Relaxed point defects in Ca2LaTaO6 (P21)

Each is one defect in a periodic cell, named by the atoms that it adds and removes. Nearby atoms may have rearranged, and its site needn't be the most stable one. Unless it was free, the lattice is the bulk crystal's, which may come from another functional.

Ca in place of one O atom (Ca17La8O47Ta8, charge +2), loosely relaxed in r2SCAN:
80
Lattice="-11.3345 0 -0.0029 -5.6454 5.8894 8.1713 5.6454 5.8894 -8.1713" pbc="T T T"
O -5.882 6.961 -6.578
O -0.24 6.919 -6.368
Ta -4.244 5.96 -6.252
Ta 1.431 5.968 -6.113
O -2.6 4.867 -5.791
O 2.965 4.75 -5.592
O -3.227 7.544 -5.596
O 2.483 7.482 -5.4
La -4.072 3.363 -4.25
O -4.824 5.683 -4.289
O 0.763 5.594 -4.233
La 1.495 3.228 -4.075
La -7.138 6.2 -4.107
La -1.506 6.26 -4.139
O -6.481 8.563 -3.995
O -0.908 8.696 -3.93
O -8.127 4.537 -2.709
O -2.436 4.608 -2.694
O -3.068 1.935 -2.549
O -8.639 7.74 -2.479
O -3.06 7.795 -2.494
Ta -7.095 8.931 -2.053
Ta -1.406 2.985 -2.038
Ca -9.914 5.885 -1.983
Ca -4.241 5.907 -2.034
Ta -1.431 8.838 -1.993
O -5.625 10.275 -2.048
Ta -7.095 2.964 -1.945
O 0.251 3.96 -1.715
O -0.499 1.271 -1.637
O -5.573 4.135 -1.62
O -0.494 7.185 -1.577
O 0.146 9.92 -1.579
O -6.01 7.373 -1.468
O -6.099 1.448 -1.161
Ca -3.879 10.558 -0.755
O -2.034 3.333 -0.252
O -7.707 9.336 -0.264
Ca -4.282 2.718 -0.176
O -7.911 3.387 -0.236
O -2.208 9.199 -0.183
Ca -7.02 5.632 -0.094
Ca -9.907 8.596 -0.064
Ca -10.068 2.677 -0.047
Ca -1.347 5.588 -0.01
Ca -1.117 11.537 -0.007
O -9.292 0.407 0.112
O -9.206 6.353 0.116
Ca -7.048 11.571 0.147
O -3.588 6.022 0.16
Ca -4.368 8.086 0.192
O -3.39 0.561 0.326
O -5.08 10.19 1.214
O -5.26 4.126 1.457
O -10.901 4.239 1.521
O -5.869 6.896 1.541
O -10.84 10.128 1.519
O -11.606 6.89 1.615
Ca -1.449 2.906 1.917
Ca -7.137 2.974 1.883
Ta -9.937 5.893 1.875
Ca -1.397 8.842 1.942
Ca -7.025 8.858 1.875
Ta -4.34 5.722 1.957
O -2.739 4.672 2.472
O -8.4 4.797 2.526
O -3.237 7.466 2.498
O -8.849 7.563 2.512
O -4.917 5.61 3.879
La -12.988 6.147 3.866
La -9.848 3.28 4.047
La -4.2 3.202 4.141
La -7.232 6.223 4.068
O -6.479 8.611 4.146
O -11.873 8.327 4.371
O -13.923 4.523 5.385
Ca -10.421 6.472 5.465
O -14.245 7.689 5.546
O -8.223 4.644 5.596
Ca -15.57 5.916 6.131

Ca in place of one O atom (Ca17La8O47Ta8, charge +4), loosely relaxed in r2SCAN:
80
Lattice="-11.3345 0 -0.0029 -5.6454 5.8894 8.1713 5.6454 5.8894 -8.1713" pbc="T T T"
O -5.913 6.874 -6.607
O -0.234 6.906 -6.379
Ta -4.271 5.901 -6.297
Ta 1.429 5.926 -6.166
O -2.629 4.795 -5.765
O -3.194 7.487 -5.681
O 2.948 4.682 -5.649
O 2.51 7.436 -5.493
O -4.809 5.754 -4.297
O 0.809 5.626 -4.227
La -7.158 6.136 -4.18
La -1.477 6.24 -4.195
La 1.449 3.256 -4.064
La -4.05 3.481 -4.124
O -6.483 8.474 -4.023
O -0.863 8.699 -3.924
O -8.137 4.526 -2.733
O -2.393 4.666 -2.642
O -2.939 7.701 -2.624
O -3.148 2.059 -2.363
O -8.556 7.699 -2.443
Ta -7.049 8.96 -2.113
Ta -7.078 2.97 -1.974
Ta -1.408 2.999 -2.026
Ca -9.902 5.877 -1.973
Ca -4.208 5.983 -2.001
Ta -1.436 8.828 -1.983
O -0.554 1.237 -1.718
O 0.296 3.928 -1.744
O -5.566 4.182 -1.716
O 0.056 10.016 -1.6
O -0.39 7.284 -1.42
O -5.813 7.6 -1.39
O -6.068 1.443 -1.246
Ca -4.084 10.46 -0.878
O -7.868 3.424 -0.255
Ca -9.878 8.74 -0.294
O -7.651 9.402 -0.315
Ca -4.228 2.656 -0.238
O -1.962 3.331 -0.217
Ca -6.888 5.663 -0.216
O -2.279 9.185 -0.211
Ca -10.024 2.644 -0.072
Ca -1.257 11.529 -0.06
Ca -1.385 5.573 0.04
O -9.294 0.373 0.089
Ca -7.064 11.641 0.138
O -3.483 0.441 0.24
O -3.61 6.014 0.177
O -9.103 6.449 0.182
Ca -4.259 8.115 0.462
O -5.155 10.146 1.243
O -5.247 4.062 1.404
O -10.777 10.029 1.519
O -10.814 4.172 1.55
O -5.937 6.811 1.608
Ta -9.848 5.855 1.783
O -11.611 6.676 1.836
Ca -7.039 8.844 1.832
Ca -1.406 2.885 1.917
Ca -7.124 2.974 1.872
Ta -4.369 5.634 1.939
Ca -12.657 8.776 1.946
O -2.732 4.645 2.456
O -3.262 7.453 2.516
O -8.476 4.722 2.647
O -9.235 7.147 3.128
O -4.845 5.559 3.881
La -13.175 6.152 3.946
La -9.818 3.089 4.007
La -4.181 3.112 4.097
O -6.599 8.594 4.124
La -7.14 6.135 4.168
O -11.873 8.29 4.34
Ca -10.379 6.589 5.277
O -14.01 4.471 5.387
O -8.313 4.595 5.57
O -14.268 7.698 5.555
O -11.337 4.543 5.742
Ca -4.274 5.918 6.147

Ca in place of one O atom (Ca17La8O47Ta8, charge -2), relaxed in r2SCAN:
80
Lattice="-11.3345 0 -0.0029 -5.6454 5.8894 8.1713 5.6454 5.8894 -8.1713" pbc="T T T"
O -5.958 6.639 -6.448
Ta -4.199 5.85 -6.226
Ta 1.502 5.936 -6.184
O -2.49 4.866 -5.824
O 2.966 4.705 -5.643
O -3.199 7.493 -5.599
O 2.585 7.389 -5.303
O 0.744 5.653 -4.283
La -4.133 3.185 -4.201
O -4.653 5.641 -4.233
La -6.986 6.023 -4.094
La -1.526 6.217 -4.147
O -6.523 3.215 -3.983
La 1.55 3.326 -4.002
O -6.347 8.367 -3.877
O -0.831 8.587 -3.877
O -2.442 4.53 -2.861
O -8.184 4.74 -2.511
O -2.981 7.747 -2.406
O -8.83 2.016 -2.313
O -8.701 7.848 -2.329
Ta -1.418 2.979 -2.058
Ca -9.944 5.976 -1.957
Ta -7 8.834 -1.981
Ta -7.078 3.124 -1.943
Ca -4.114 5.833 -1.875
Ta -1.365 8.828 -1.903
O -5.34 9.88 -1.752
O 0.165 4.07 -1.696
O -5.419 4.115 -1.599
O 0.264 9.88 -1.535
O -5.977 1.372 -1.358
O -6.054 7.198 -1.418
O -0.467 7.179 -1.396
O -0.461 1.414 -1.26
O -2.373 3.502 -0.467
O -7.631 9.353 -0.225
Ca -9.934 2.747 -0.133
O -7.756 3.302 -0.079
Ca -4.327 8.491 -0.11
O -2.12 9.221 -0.148
Ca -4.575 2.789 0.019
Ca -7.084 5.595 0.031
Ca -9.746 8.484 -0.002
Ca -1.154 11.314 -0.036
O -9.259 0.351 0.145
Ca -1.183 5.485 0.088
O -9.406 6.149 0.199
Ca -6.96 11.607 0.154
O -3.252 0.642 0.323
O -3.413 6.322 0.274
Ca -1.693 2.359 1.277
O -5.132 10.273 1.289
O -11.17 3.99 1.403
O -5.471 4.413 1.431
O -5.805 7 1.595
O -10.723 9.963 1.571
O -5.716 1.199 1.659
Ca -6.938 8.896 1.913
Ca -7.109 3.004 1.994
Ta -4.225 5.898 1.991
O -11.782 6.664 2.025
Ca -1.422 8.739 1.958
O -2.998 4.334 2.221
Ta -9.992 5.931 2.167
O -8.798 7.622 2.325
O -8.466 4.724 2.601
O -3.224 7.468 2.787
Ca -12.409 4.344 3.187
O -4.882 5.567 3.944
La -7.215 6.225 3.96
La -4.149 3.208 4.13
La -9.695 3.234 4.159
O -6.352 8.561 4.195
La -12.637 6.77 4.587
O -13.638 4.534 5.299
O -8.501 7.653 5.507
O -7.985 4.618 5.622
Ca -15.541 5.924 6.15
Ca -9.768 5.948 6.325

Ca in place of one O atom (Ca17La8O47Ta8, charge -4), loosely relaxed in r2SCAN:
80
Lattice="-11.3345 0 -0.0029 -5.6454 5.8894 8.1713 5.6454 5.8894 -8.1713" pbc="T T T"
Ca -1.413 5.708 -7.911
O -5.935 6.744 -6.457
O -0.141 6.941 -6.405
Ta -4.255 5.805 -6.191
Ta 1.507 5.869 -6.156
O -2.548 4.802 -5.784
O 3.091 4.756 -5.678
O -3.151 7.446 -5.664
O 2.522 7.453 -5.482
O -4.766 5.62 -4.249
O 0.881 5.675 -4.167
La -4.263 3.142 -4.093
La -1.426 6.204 -4.139
O -6.495 8.708 -4.131
La 1.53 3.363 -4.003
O -6.591 2.913 -3.913
La -7.096 6.3 -3.92
O -0.82 8.637 -3.946
O -2.444 4.514 -2.766
O -2.876 7.59 -2.637
O -8.152 4.731 -2.535
O -8.627 7.833 -2.514
O -8.996 2.096 -2.173
Ta -6.908 9.192 -2.148
Ta -1.447 2.925 -1.998
Ca -4.161 5.863 -1.975
Ta -7.1 3.099 -1.898
Ta -1.455 8.822 -1.942
O -6.044 7.098 -1.776
O -4.951 9.486 -1.839
O -5.359 4.018 -1.668
O 0.124 4.05 -1.673
Ca -9.831 5.995 -1.741
O -0.429 7.188 -1.591
O 0.043 9.973 -1.485
O -0.602 1.338 -1.215
O -6.101 1.41 -1.192
O -2.252 3.426 -0.279
Ca -9.556 8.925 -0.337
Ca -1.283 5.572 -0.164
O -2.203 9.068 -0.166
O -7.295 9.356 -0.23
Ca -4.413 2.636 -0.103
Ca -9.933 2.717 -0.092
O -7.787 3.426 -0.084
Ca -6.848 5.657 -0.134
Ca -4.463 8.419 0.03
O -9.325 0.247 0.137
O -3.5 0.371 0.228
O -3.472 6.262 0.223
O -8.804 6.805 0.167
Ca -1.334 11.279 0.155
O -5.224 4.255 1.387
O -5.797 6.948 1.514
O -10.776 9.964 1.538
O -10.82 4.024 1.648
Ta -9.775 5.862 1.621
O -11.557 6.662 1.589
O -5.111 10.087 1.641
Ca -1.485 2.665 1.676
Ca -7.011 2.991 1.943
Ca -7.034 8.78 1.947
Ta -4.226 5.865 2.007
Ca -1.377 8.616 1.99
O -8.307 4.77 2.377
O -2.784 4.563 2.469
O -8.833 7.563 2.605
O -3.237 7.457 2.744
Ca -12.09 4.98 3.141
O -4.984 5.6 3.895
La -7.368 6.173 3.997
La -9.725 3.154 4.079
La -4.138 3.201 4.126
O -6.378 8.452 4.274
La -13.055 6.526 5.01
O -8.119 4.534 5.522
O -14.225 4.484 5.74
O -8.676 7.665 5.651
Ca -4.526 5.995 6.176
Ca -10.035 5.761 6.291

Ca in place of one O atom (Ca17La8O47Ta8, charge +3, atomic moments summing to 0.4 μB), loosely relaxed in r2SCAN:
80
Lattice="-11.3345 0 -0.0029 -5.6454 5.8894 8.1713 5.6454 5.8894 -8.1713" pbc="T T T"
O -5.892 6.923 -6.594
O -0.245 6.905 -6.378
Ta -4.254 5.928 -6.28
Ta 1.42 5.939 -6.139
O -2.633 4.819 -5.753
O 2.944 4.702 -5.627
O -3.217 7.523 -5.642
O 2.498 7.452 -5.454
O -4.826 5.736 -4.29
O 0.788 5.612 -4.226
La -7.156 6.172 -4.156
La -1.496 6.252 -4.173
La 1.473 3.231 -4.076
La -4.077 3.457 -4.135
O -6.492 8.531 -3.993
O -0.885 8.715 -3.936
O -8.113 4.506 -2.739
O -2.397 4.653 -2.642
O -2.996 7.748 -2.594
O -8.599 7.691 -2.466
O -3.106 1.999 -2.444
Ta -7.071 2.936 -1.979
Ta -1.394 2.983 -2.031
Ca -9.895 5.859 -1.983
Ca -4.229 5.971 -2.01
Ta -1.447 8.836 -2.004
Ta -7.082 8.927 -2.048
O -0.519 1.245 -1.677
O 0.292 3.929 -1.732
O -5.537 4.125 -1.733
O 0.074 9.985 -1.58
O -0.424 7.25 -1.524
O -5.924 7.467 -1.393
O -6.06 1.42 -1.23
Ca -3.98 10.499 -0.806
O -7.856 3.381 -0.263
O -7.743 9.332 -0.27
Ca -4.237 2.664 -0.244
O -1.988 3.326 -0.234
Ca -6.927 5.615 -0.153
Ca -9.961 8.641 -0.185
O -2.254 9.171 -0.204
Ca -10.03 2.658 -0.057
Ca -1.363 5.582 -0.026
Ca -1.186 11.525 -0.024
O -9.271 0.388 0.104
O -9.138 6.357 0.148
Ca -7.034 11.568 0.12
O -3.598 6.02 0.17
O -3.433 0.489 0.288
Ca -4.325 8.104 0.402
O -5.146 10.163 1.232
O -5.271 4.097 1.374
O -10.847 4.206 1.508
O -10.832 10.095 1.507
O -11.588 6.82 1.641
O -5.914 6.835 1.604
Ta -9.889 5.891 1.823
Ca -1.418 2.897 1.91
Ca -7.13 2.968 1.877
Ta -4.356 5.652 1.941
Ca -7.123 8.794 1.877
Ca -1.362 8.801 1.948
O -2.75 4.631 2.467
O -3.253 7.444 2.5
O -8.441 4.765 2.612
O -8.981 7.401 2.8
O -4.875 5.557 3.878
La -13.078 6.111 3.907
La -9.85 3.199 4.004
La -4.184 3.129 4.131
La -7.155 6.168 4.121
O -6.527 8.6 4.143
O -11.844 8.243 4.332
Ca -10.38 6.498 5.334
O -13.982 4.476 5.389
O -14.238 7.668 5.529
O -8.302 4.63 5.57
O -11.349 4.468 6.018
Ca -4.248 5.903 6.148

Ca in place of one O atom (Ca17La8O47Ta8, charge -3, atomic moments summing to 0.8 μB), loosely relaxed in r2SCAN:
80
Lattice="-11.3345 0 -0.0029 -5.6454 5.8894 8.1713 5.6454 5.8894 -8.1713" pbc="T T T"
Ca -1.37 5.781 -7.891
O -6 6.564 -6.515
O -0.06 7.14 -6.423
Ta -4.237 5.817 -6.241
Ta 1.497 5.934 -6.15
O -2.476 4.895 -5.843
O -3.211 7.497 -5.67
O 2.922 4.678 -5.62
O 2.598 7.35 -5.271
O 0.742 5.643 -4.237
O -4.654 5.68 -4.248
La -1.529 6.234 -4.172
La -4.187 3.202 -4.12
O -6.589 3.272 -3.991
La 1.571 3.312 -3.985
La -7.004 6.07 -4.005
O -6.401 8.423 -4.013
O -0.851 8.621 -3.879
O -2.434 4.536 -2.83
O -2.88 7.658 -2.489
O -8.17 4.757 -2.447
O -8.81 2.035 -2.289
O -8.706 7.857 -2.322
Ta -1.414 2.983 -2.058
Ta -6.933 8.961 -2.072
Ca -9.945 5.984 -1.958
Ta -7.025 3.143 -1.914
Ca -4.143 5.867 -1.872
Ta -1.372 8.821 -1.901
O -5.254 3.955 -1.751
O -6.124 7.092 -1.658
O -5.062 9.588 -1.672
O 0.168 4.07 -1.65
O 0.251 9.908 -1.573
O -0.424 1.372 -1.398
O -0.41 7.225 -1.344
O -6.046 1.348 -1.222
O -2.29 3.45 -0.408
O -7.55 9.427 -0.283
Ca -9.718 8.571 -0.155
Ca -1.25 11.368 -0.178
Ca -9.914 2.708 -0.136
O -7.774 3.355 -0.07
O -2.103 9.202 -0.135
Ca -4.509 2.752 0.018
Ca -7.127 5.677 -0.046
O -9.307 0.315 0.123
Ca -1.149 5.479 0.075
Ca -4.301 8.471 0.086
O -9.41 6.249 0.221
O -3.293 0.633 0.337
O -3.368 6.279 0.252
O -5.496 4.466 1.275
O -5.187 10.306 1.341
Ca -1.647 2.387 1.409
O -11.118 4.013 1.435
O -5.774 7.057 1.469
O -10.643 9.891 1.61
Ca -6.969 8.892 1.917
Ca -7.099 3.065 1.991
Ta -4.258 5.871 1.955
Ca -1.392 8.746 1.973
O -11.787 6.631 2.077
O -3.05 4.287 2.204
Ta -9.958 5.943 2.155
O -8.753 7.561 2.467
O -8.476 4.732 2.655
O -3.266 7.487 2.715
Ca -12.455 4.465 3.182
O -4.935 5.568 3.867
La -7.23 6.222 4.058
La -9.732 3.184 4.175
La -4.148 3.157 4.166
O -6.362 8.566 4.188
La -12.608 6.78 4.646
O -13.828 4.522 5.252
O -8.532 7.643 5.591
O -7.992 4.641 5.695
Ca -15.524 5.924 6.091
Ca -9.904 5.861 6.32

Ca in place of one Ta atom (Ca17La8O48Ta7, charge -3), loosely relaxed in r2SCAN:
80
Lattice="-11.3345 0 -0.0029 -5.6454 5.8894 8.1713 5.6454 5.8894 -8.1713" pbc="T T T"
O -0.257 6.899 -6.611
O -6.255 6.856 -6.439
Ca -4.258 5.901 -6.242
Ta 1.368 5.887 -6.225
O 2.958 4.769 -5.68
O 2.32 7.56 -5.593
O -2.48 4.692 -5.517
O -3.083 7.679 -5.403
La -4.176 3.384 -4.255
O 0.761 5.655 -4.265
La -7.095 6.201 -4.248
La 1.5 3.294 -4.087
La -1.605 6.212 -4.144
O -4.933 5.628 -3.999
O -6.515 8.609 -3.922
O -0.752 8.623 -3.902
O -8.698 1.895 -2.564
O -3.041 1.88 -2.563
O -8.123 4.584 -2.647
O -2.417 4.615 -2.539
O -8.693 7.757 -2.477
O -3.029 7.765 -2.425
Ta -1.445 2.939 -1.991
Ta -7.077 2.976 -1.999
Ca -9.927 5.905 -2.012
Ta -7.08 8.832 -1.959
Ta -1.402 8.858 -1.963
Ca -4.262 5.866 -1.9
O -5.447 9.877 -1.655
O -6.159 1.26 -1.578
O -5.461 3.965 -1.57
O 0.211 3.972 -1.637
O 0.225 9.88 -1.602
O -0.539 1.248 -1.526
O -0.46 7.186 -1.459
O -6.121 7.202 -1.397
O -7.755 3.34 -0.206
O -2.127 3.303 -0.193
O -7.778 9.222 -0.19
O -2.124 9.238 -0.197
Ca -9.934 2.625 -0.079
Ca -4.311 8.536 -0.114
O -9.135 0.534 -0.047
Ca -4.332 2.612 -0.046
Ca -1.323 5.551 -0.033
Ca -9.985 8.535 -0.023
Ca -7.106 11.526 -0.021
Ca -7.038 5.573 0.076
Ca -1.342 11.494 0.093
O -3.576 0.359 0.161
O -9.28 6.208 0.154
O -3.503 6.282 0.228
O -10.803 4.131 1.538
O -5.156 4.213 1.464
O -5.132 10.048 1.49
O -10.834 9.731 1.641
O -11.631 6.773 1.675
O -5.887 6.878 1.652
Ca -1.427 2.943 1.944
Ca -7.035 8.842 1.933
Ca -1.434 8.781 1.93
Ca -7.046 2.949 1.952
Ta -9.925 5.86 1.956
Ta -4.237 5.886 1.979
O -8.266 4.817 2.457
O -2.665 4.781 2.567
O -8.853 7.464 2.556
O -3.225 7.488 2.672
O -10.493 5.639 3.929
O -4.894 5.621 3.924
La -7.177 6.227 4.047
La -9.814 3.211 4.08
La -4.12 3.278 4.128
La -12.811 6.22 4.077
O -12.143 8.604 4.219
O -6.426 8.564 4.239
O -8.096 4.577 5.522
O -13.756 4.595 5.561
Ca -15.591 5.926 6.189
Ca -9.894 5.905 6.184

Ca in place of one Ta atom (Ca17La8O48Ta7, charge -2, atomic moments summing to 0.9 μB), loosely relaxed in r2SCAN:
80
Lattice="-11.3345 0 -0.0029 -5.6454 5.8894 8.1713 5.6454 5.8894 -8.1713" pbc="T T T"
O -0.26 6.895 -6.59
O -6.267 6.831 -6.478
Ca -4.266 5.945 -6.209
Ta 1.365 5.879 -6.223
O 2.959 4.761 -5.679
O 2.356 7.539 -5.59
O -2.527 4.685 -5.535
O -3.076 7.677 -5.389
O 0.762 5.653 -4.262
La -4.181 3.356 -4.18
La -7.123 6.19 -4.21
La 1.497 3.285 -4.082
La -1.594 6.23 -4.13
O -4.95 5.621 -4.018
O -6.511 8.597 -3.926
O -0.751 8.619 -3.898
O -8.128 4.575 -2.642
O -2.431 4.612 -2.556
O -8.701 1.884 -2.538
O -3.037 1.876 -2.547
O -8.693 7.751 -2.483
O -3.026 7.767 -2.42
Ta -1.443 2.948 -1.99
Ta -7.072 2.972 -1.993
Ca -9.925 5.9 -2.008
Ta -7.079 8.831 -1.964
Ta -1.398 8.856 -1.96
Ca -4.269 5.876 -1.906
O -5.452 9.879 -1.656
O -6.163 1.256 -1.575
O -5.451 3.957 -1.586
O 0.206 3.982 -1.649
O 0.231 9.877 -1.593
O -0.521 1.26 -1.542
O -0.459 7.18 -1.469
O -6.128 7.201 -1.399
O -7.748 3.335 -0.203
O -2.117 3.304 -0.193
O -7.787 9.231 -0.197
O -2.109 9.236 -0.187
Ca -9.94 2.667 -0.102
Ca -9.975 8.499 -0.059
Ca -4.307 8.54 -0.115
O -9.128 0.552 -0.039
Ca -4.324 2.616 -0.041
Ca -1.329 5.56 -0.025
Ca -7.067 11.513 -0.024
Ca -1.391 11.505 0.018
Ca -7.033 5.575 0.083
O -3.597 0.356 0.159
O -9.275 6.207 0.157
O -3.508 6.289 0.223
O -10.801 4.134 1.534
O -5.152 4.214 1.463
O -5.154 10.054 1.49
O -10.783 9.741 1.645
O -11.622 6.786 1.671
O -5.886 6.88 1.659
Ca -1.417 2.954 1.948
Ca -7.049 8.822 1.921
Ca -1.426 8.782 1.933
Ca -7.044 2.954 1.958
Ta -9.922 5.863 1.961
Ta -4.236 5.886 1.972
O -8.267 4.821 2.464
O -2.66 4.78 2.558
O -8.867 7.477 2.57
O -3.209 7.492 2.671
O -10.494 5.639 3.93
O -4.883 5.625 3.924
La -7.176 6.225 4.046
La -9.809 3.221 4.092
La -4.118 3.272 4.116
La -12.806 6.211 4.076
O -12.15 8.605 4.216
O -6.444 8.583 4.228
O -8.087 4.584 5.54
O -13.763 4.588 5.553
Ca -15.596 5.914 6.175
Ca -9.902 5.906 6.178

La in place of one O atom (Ca16La9O47Ta8, charge +1), loosely relaxed in r2SCAN:
80
Lattice="-11.3345 0 -0.0029 -5.6454 5.8894 8.1713 5.6454 5.8894 -8.1713" pbc="T T T"
O -0.202 6.933 -6.457
O -5.715 4.759 -6.293
Ta 1.431 5.893 -6.122
Ta -4.552 6.422 -6.02
O -2.788 4.811 -5.761
O 2.905 4.7 -5.547
O -3.147 7.756 -5.505
O 2.549 7.399 -5.439
O 0.678 5.568 -4.258
La -4.2 3.389 -4.151
La -1.598 6.234 -4.186
La 1.515 3.199 -4.122
O -4.734 5.787 -4.038
La -7.078 6.059 -4.017
O -0.695 8.61 -3.873
O -6.688 8.658 -3.861
O -2.384 4.589 -2.654
O -3.161 1.982 -2.565
O -8.15 4.506 -2.619
O -3.029 7.785 -2.489
O -8.762 7.685 -2.315
Ca 1.326 5.716 -2.117
Ta -7.021 2.928 -2.011
Ta -1.462 2.92 -2.008
Ta -1.446 8.844 -1.979
Ca -4.159 5.89 -1.87
Ta -7.088 8.791 -1.933
O -5.419 4.009 -1.787
O -6.052 1.271 -1.563
O 0.256 3.789 -1.639
O -0.528 7.085 -1.552
O -5.488 9.904 -1.638
O -6.12 7.15 -1.5
O 0.23 9.872 -1.454
Ca -10.12 7.825 -0.322
Ca -4.344 2.646 -0.179
O -7.545 3.284 -0.184
O -2.128 3.288 -0.218
O -2.131 9.23 -0.198
O -7.695 9.08 -0.072
Ca -4.321 8.54 -0.048
Ca -6.519 11.474 -0.017
Ca -1.441 11.51 -0.005
Ca -9.784 3.122 0.111
Ca -1.311 5.526 0.086
Ca -6.987 5.579 0.067
O -9.318 5.784 0.122
O -3.634 0.376 0.203
O -3.453 6.311 0.231
La -9.476 10.483 0.291
O -11.224 1.364 0.812
O -5.122 4.239 1.375
O -11.448 6.975 1.486
O -5.166 10.111 1.461
O -10.979 4.236 1.716
O -5.823 6.924 1.658
Ca -1.406 2.859 1.921
Ca -1.386 8.832 1.932
Ca -6.94 3 2.017
Ta -9.913 5.878 2.038
Ta -4.202 5.865 1.952
Ca -7.009 8.862 2.036
O -8.305 4.777 2.47
O -8.848 7.491 2.511
O -2.646 4.727 2.572
O -3.123 7.439 2.682
O -4.864 5.588 3.907
O -10.503 5.69 3.955
La -7.166 6.217 4.011
La -9.924 3.267 4.142
La -12.841 6.157 4.14
La -4.052 3.236 4.18
O -12.103 8.553 4.191
O -6.449 8.574 4.209
O -8.087 4.543 5.505
O -14.264 7.706 5.622
O -13.912 4.584 5.809
Ca -4.416 6.133 6.011
Ca -9.805 5.929 6.148
O -6.456 6.949 6.356

La in place of one O atom (Ca16La9O47Ta8, charge +3), loosely relaxed in r2SCAN:
80
Lattice="-11.3345 0 -0.0029 -5.6454 5.8894 8.1713 5.6454 5.8894 -8.1713" pbc="T T T"
O -5.893 6.926 -6.618
O -0.259 6.916 -6.369
Ta -4.249 5.954 -6.293
Ta 1.41 5.961 -6.143
O 2.939 4.72 -5.652
O -2.622 4.841 -5.747
O -3.205 7.531 -5.658
O 2.504 7.475 -5.505
O -4.816 5.795 -4.291
O 0.817 5.666 -4.216
La -7.158 6.185 -4.185
La -1.476 6.284 -4.162
La 1.476 3.261 -4.09
La -4.054 3.538 -4.14
O -6.485 8.517 -3.979
O -0.902 8.762 -3.943
O -8.114 4.546 -2.76
O -2.374 4.704 -2.616
O -2.994 7.78 -2.561
O -8.589 7.685 -2.484
O -3.081 2.069 -2.383
Ta -7.091 2.995 -1.985
Ta -1.352 3.024 -2.031
Ca -4.254 6.008 -2.006
Ta -7.101 8.917 -2.036
Ta -1.43 8.858 -2.006
Ca -9.853 5.885 -1.917
O 0.321 3.969 -1.753
O -0.474 1.29 -1.676
O -5.521 4.14 -1.74
O -0.396 7.275 -1.574
O 0.074 10.022 -1.569
O -5.933 7.483 -1.337
O -6.098 1.463 -1.21
Ca -3.969 10.405 -0.737
O -7.876 3.452 -0.275
O -7.765 9.358 -0.271
Ca -4.218 2.72 -0.221
O -1.952 3.352 -0.23
O -2.216 9.146 -0.188
Ca -10.024 2.649 -0.106
Ca -1.392 5.627 -0.09
Ca -6.975 5.67 -0.094
Ca -9.983 8.648 -0.149
Ca -1.209 11.569 -0.068
O -9.259 0.393 0.095
Ca -7.032 11.568 0.138
O -3.49 0.48 0.245
O -3.629 6.008 0.172
O -9.106 6.502 0.236
Ca -4.339 8.089 0.446
O -5.164 10.154 1.28
O -5.274 4.09 1.402
O -10.831 4.18 1.441
O -11.644 6.823 1.568
O -10.807 10.098 1.559
O -5.925 6.831 1.657
Ca -1.387 2.924 1.909
Ca -7.149 2.987 1.857
Ta -9.976 5.852 1.878
Ca -7.165 8.779 1.874
Ta -4.347 5.64 1.956
Ca -1.354 8.814 1.958
O -2.757 4.614 2.464
O -3.266 7.444 2.494
O -8.443 4.77 2.611
O -9.048 7.377 2.96
O -4.864 5.541 3.888
La -13.038 6.11 3.851
La -9.855 3.182 3.99
La -4.181 3.122 4.125
La -7.113 6.166 4.084
O -6.532 8.629 4.14
O -11.85 8.312 4.321
La -10.327 6.483 5.293
O -13.958 4.472 5.368
O -14.243 7.718 5.538
O -8.302 4.686 5.612
O -11.332 4.437 6.07
Ca -15.542 5.911 6.128

La in place of one O atom (Ca16La9O47Ta8, charge +5), loosely relaxed in r2SCAN:
80
Lattice="-11.3345 0 -0.0029 -5.6454 5.8894 8.1713 5.6454 5.8894 -8.1713" pbc="T T T"
O -3.402 5.864 -8.002
O -0.263 6.773 -6.511
Ta -4.255 5.845 -6.242
Ta 1.452 5.864 -6.207
O -3.023 7.518 -5.779
O -2.697 4.638 -5.659
O 3.002 4.759 -5.623
O 2.505 7.445 -5.587
O -4.787 5.781 -4.309
La -1.461 6.243 -4.263
O 0.835 5.676 -4.212
La -7.158 6.212 -4.131
La -4.137 3.351 -3.993
La 1.499 3.362 -4.006
O -0.747 8.629 -4.001
O -6.678 8.686 -4.035
O -0.79 2.797 -3.84
O -2.421 4.69 -2.634
O -2.99 7.748 -2.568
O -8.078 4.785 -2.47
O -3.028 1.963 -2.355
O -8.75 7.786 -2.408
O -8.726 2.087 -2.143
Ta -7.002 3.168 -2.061
Ta -7.097 8.836 -2.061
Ca -4.23 5.95 -1.987
Ta -1.48 8.936 -2.037
Ta -1.459 3.144 -1.882
Ca 1.282 6.017 -1.945
O -6.094 7.153 -1.916
O -5.286 3.986 -1.82
O -0.004 10.176 -1.716
O -5.502 9.889 -1.593
O -0.472 1.414 -1.485
O -0.456 7.399 -1.46
O -6.161 1.423 -1.432
O 0.147 4.163 -1.442
Ca -7.301 6.079 -0.33
Ca -9.954 8.791 -0.27
O -2.178 9.34 -0.285
Ca -4.312 2.623 -0.122
Ca -10.058 2.843 -0.075
O -2.16 3.517 -0.136
O -7.522 3.656 -0.073
Ca -1.57 5.838 -0.115
Ca -4.277 8.632 -0.075
O -7.562 8.74 -0.133
Ca -1.296 11.541 0.092
O -3.593 0.297 0.162
O -3.819 6.354 0.224
Ca -6.759 10.827 0.187
O -9.475 6.481 0.304
Ca -7.524 1.519 0.363
O -11.334 1.235 1.506
O -10.974 10.174 1.468
O -5.171 9.977 1.613
O -4.953 3.966 1.72
O -11.836 6.751 1.75
Ca -1.513 2.973 1.907
O -9.73 4.215 1.882
O -6.279 6.313 1.88
Ca -1.486 8.837 1.896
Ta -4.303 5.875 2.031
Ta -10.1 6.1 2.096
Ca -7.068 8.578 2.115
La -7.132 3.865 2.268
O -2.651 4.876 2.519
O -3.382 7.549 2.628
O -8.86 7.302 2.921
O -10.752 5.56 3.943
O -4.76 5.669 4.029
La -10.009 3.062 4.091
La -4.084 3.25 4.075
La -12.951 6.229 4.13
O -12.25 8.698 4.225
La -6.941 6.36 4.554
O -8.258 4.506 5.13
O -13.811 4.563 5.688
Ca -9.971 5.914 6.137
Ca -15.51 5.991 6.277
